Relaxed surfaces of Ge2BSb (I-42d)

Miller indices refer to the conventional cell with roughly a = 5.5 Å, c = 10.7 Å. A slab's termination, or an adsorbate's site, needn't be the most stable one. Unless it was free, the lattice is the bulk crystal's, which may come from another functional.

A (112) slab (8 B, 16 Ge and 8 Sb atoms), relaxed in r2SCAN with the first 16 atoms held:
32
Lattice="6.5994 0 0 0 7.7619 0 0 0 24.7492" pbc="T T F"
Ge 2.415 3.55 10.279
Ge 5.715 6.152 10.279
Ge 2.026 0.331 10.814
Ge 5.325 1.609 10.814
B 0 0 11.331
B 3.3 1.94 11.331
Sb 0 3.881 11.331
Sb 3.3 5.821 11.331
Ge 3.432 2.271 13.418
Ge 0.133 7.431 13.418
Ge 6.343 4.212 13.953
Ge 3.043 5.49 13.953
Sb 4.317 0 14.47
Sb 1.017 1.94 14.47
B 4.317 3.881 14.47
B 1.017 5.821 14.47
Ge 1.322 2.342 6.98
Ge 4.622 7.361 6.98
Ge 4.221 4.17 7.988
Ge 0.921 5.533 7.988
Sb 2.239 0.053 8.131
Sb 5.538 1.887 8.131
B 2.198 3.903 8.171
B 5.498 5.8 8.171
Ge 4.379 3.641 16.568
Ge 1.079 6.061 16.568
B 2.005 0.089 17.078
Ge 4.094 0.178 17.136
Ge 0.794 1.763 17.136
B 5.305 1.852 17.078
Sb 2.124 3.962 17.941
Sb 5.424 5.741 17.941

A (100) slab (16 B, 32 Ge and 16 Sb atoms), relaxed in r2SCAN:
64
Lattice="10.6752 0 0 0 10.9769 0 0 0 25.2569" pbc="T T F"
Ge 10.025 3.676 7.108
Ge 3.319 4.556 7.108
Ge 1.167 2.027 7.994
Ge 1.502 6.206 7.994
Sb 5.789 0.422 8.246
Sb 7.555 7.811 8.246
Sb 7.851 2.487 8.49
Sb 5.493 5.746 8.49
B 2.86 3.005 8.557
B 10.484 5.228 8.557
B 0.423 0.4 9.049
B 2.245 7.833 9.049
Ge 1.334 9.605 9.215
Ge 1.334 4.116 9.657
Ge 4.207 1.954 9.771
Ge 9.137 6.278 9.771
Ge 9.319 0.911 10
Ge 4.026 7.322 10
Ge 6.672 9.605 10.179
Ge 6.672 4.116 10.328
Sb 2.65 0.164 11.075
Sb 0.019 8.068 11.075
B 5.419 2.759 11.303
B 7.925 5.474 11.303
B 5.29 8.363 11.258
B 8.054 10.847 11.258
Sb 10.519 2.771 11.419
Sb 2.825 5.461 11.419
Ge 6.717 1.296 12.149
Ge 6.627 6.937 12.149
Ge 3.843 9.152 12.54
Ge 9.501 10.058 12.54
Ge 4.163 3.664 12.717
Ge 9.181 4.569 12.717
Ge 1.379 1.449 13.108
Ge 1.289 6.784 13.108
Sb 8.163 8.26 13.838
Sb 5.181 10.95 13.838
B 2.716 2.874 13.999
B 10.628 5.358 13.999
B 2.587 8.247 13.954
B 0.081 10.962 13.954
Sb 7.987 2.58 14.182
Sb 5.357 5.653 14.182
Ge 1.334 9.605 14.929
Ge 1.334 4.116 15.078
Ge 3.981 1.834 15.257
Ge 9.363 6.399 15.257
Ge 9.545 0.79 15.486
Ge 3.799 7.443 15.486
Ge 6.672 9.605 15.6
Ge 6.672 4.116 16.042
B 5.761 2.344 16.208
B 7.583 5.889 16.208
B 5.146 8.493 16.7
B 8.198 10.717 16.7
Sb 2.513 0.257 16.767
Sb 0.156 7.975 16.767
Sb 0.452 2.323 17.011
Sb 2.217 5.91 17.011
Ge 6.504 0.717 17.263
Ge 6.84 7.515 17.263
Ge 8.657 9.165 18.149
Ge 4.687 10.045 18.149

A (103) slab (16 B, 32 Ge and 16 Sb atoms), relaxed in r2SCAN:
64
Lattice="5.4885 0 0 0 19.6232 0 0 0 26.2231" pbc="T T F"
Ge 4.908 8.149 7.268
Sb 2.645 4.518 7.816
Sb 5.471 13.928 7.968
B 5.221 9.931 8.331
Sb 0.912 18.359 8.356
Ge 0.814 6.414 8.735
Ge 4.255 11.689 8.655
B 2.541 0.432 8.8
Ge 1.672 2.294 8.784
Ge 4.528 0.545 8.96
Sb 2.877 8.066 9.024
Ge 4.127 16.008 9.068
Ge 1.438 10.228 9.471
B 5.378 2.24 9.75
Ge 4.376 4.057 9.96
B 2.696 11.8 9.995
Ge 1.743 13.652 10.046
B 2.607 15.514 10.405
B 5.377 5.837 10.561
Ge 1.229 17.063 10.797
Sb 2.544 19.412 11.066
Ge 4.034 7.282 11.243
Ge 0.77 1.76 11.621
Sb 5.414 9.498 11.55
Sb 2.678 3.554 11.931
Ge 3.596 11.424 11.892
Sb 5.428 13.321 12.006
Ge 3.999 15.564 12.047
Ge 1.243 5.741 12.148
B 5.379 17.116 12.462
B 2.603 7.225 12.788
Ge 4.532 19.004 12.857
B 5.347 1.237 13.435
Ge 1.788 9.08 13.366
B 2.635 10.968 13.761
Ge 3.988 2.72 14.075
Ge 1.255 12.521 14.176
Sb 2.684 14.764 14.217
Sb 5.422 4.908 14.292
Ge 0.851 16.661 14.331
Ge 3.514 6.701 14.602
Sb 2.67 18.587 14.673
Ge 1.29 1.18 14.98
Sb 5.288 8.673 15.157
Ge 3.974 11.021 15.426
B 2.633 2.625 15.662
B 5.351 12.57 15.818
Ge 4.487 14.433 16.177
B 5.44 16.285 16.228
Ge 1.632 4.405 16.264
B 2.634 6.221 16.474
Ge 4.183 17.856 16.752
Sb 0.133 0.395 17.199
Ge 1.383 12.077 17.155
Ge 1.784 7.917 17.263
Ge 4.416 6.168 17.439
B 5.285 8.029 17.423
Ge 3.558 2.048 17.488
Ge 1.51 16.396 17.568
Sb 3.656 9.726 17.867
B 2.476 18.154 17.892
Sb 2.727 14.156 18.255
Sb 5.389 3.944 18.408
Ge 2.164 0.312 18.955

A (211) slab (10 B, 20 Ge and 10 Sb atoms), relaxed in r2SCAN with the first 14 atoms held:
40
Lattice="6.5994 0 0 -0.2475 10.1851 0 0 0 26.1455" pbc="T T F"
B 4.317 1.423 11.326
Ge 2.291 1.775 11.829
Sb 3.052 7.967 11.924
Sb 2.035 4.325 12.522
Ge 6.219 5.425 12.617
Ge 0.637 8.814 12.631
Ge 5.591 1.288 13.011
B 1.017 0.684 13.12
B 6.352 7.228 13.718
Ge 4.326 7.579 14.221
Sb 5.335 3.586 14.316
Sb 4.07 10.13 14.914
Ge 1.902 1.044 15.009
Ge 2.919 4.433 15.023
Sb 5.197 6.087 7.06
Sb 4.561 3.296 7.46
Ge 1.009 9.882 7.977
Ge 3.068 7.18 8.217
Ge 2.23 3.902 8.332
B 2.758 9.113 8.807
B 1.856 5.764 8.965
Ge -0.134 6.112 9.418
Sb 1.004 1.959 9.501
Sb -0.19 8.673 10.073
Ge 5.191 2.995 10.162
Ge 4.016 9.827 10.238
Ge 3.332 5.65 10.648
B 5.333 5.013 10.752
B 2.998 6.445 15.489
Ge 0.963 7.048 15.462
B 1.995 2.864 16.11
Ge 0.014 3.392 16.646
Sb 0.982 9.382 16.753
Ge 4.034 7.003 17.171
Ge 5.376 0.117 17.335
B 5.17 2.147 17.386
Sb 6.455 5.904 17.648
Ge 3.221 2.237 17.726
B 3.723 8.894 17.874
Ge 2.37 10.073 18.912

A (116) slab (14 B, 28 Ge and 14 Sb atoms), relaxed in r2SCAN with the first 24 atoms held:
56
Lattice="7.7619 0 0 0 12.808 0 0 0 24.5263" pbc="T T F"
B 0 4.449 10.375
Sb 3.881 4.449 10.375
B 1.94 10.853 10.375
Sb 5.821 10.853 10.375
Ge 5.49 0.666 10.641
Ge 4.212 7.07 10.641
Ge 2.271 0.064 10.917
Ge 7.431 6.468 10.917
Sb 0 0.921 11.992
B 3.881 0.921 11.992
Sb 1.94 7.325 11.992
B 5.821 7.325 11.992
Ge 0.331 3.542 12.258
Ge 1.609 9.946 12.258
Ge 3.55 2.94 12.534
Ge 6.152 9.344 12.534
B 1.94 3.797 13.609
Sb 5.821 3.797 13.609
B 0 10.201 13.609
Sb 3.881 10.201 13.609
Ge 4.212 0.014 13.876
Ge 5.49 6.418 13.876
Ge 2.271 5.816 14.152
Ge 7.431 12.22 14.152
Sb 4.961 4.864 7.018
Sb 4.741 11.268 7.018
Ge 7.301 0.786 7.444
Ge 2.401 7.19 7.444
B 2.82 5.252 7.829
B 6.882 11.656 7.829
Ge 4.258 0.872 7.899
Ge 5.444 7.276 7.899
Sb 1.837 1.445 8.646
Sb 0.104 7.849 8.646
B 5.905 1.67 8.774
B 3.797 8.074 8.774
Ge 1.628 4.109 9.011
Ge 0.312 10.513 9.011
Ge 6.106 3.666 9.246
Ge 3.596 10.07 9.246
B 5.794 0.214 15.227
B 3.908 6.618 15.227
Sb 1.902 0.297 15.307
Sb 0.038 6.701 15.307
Ge 1.54 2.936 15.488
Ge 0.4 9.34 15.488
Ge 5.845 2.209 15.867
Ge 3.857 8.613 15.867
B 7.427 3.461 16.278
B 2.275 9.865 16.278
Ge 4.741 5.32 16.601
Ge 4.961 11.724 16.601
Sb 3.608 3.064 17.236
Sb 6.094 9.468 17.236
Ge 7.091 5.18 17.398
Ge 2.611 11.584 17.398
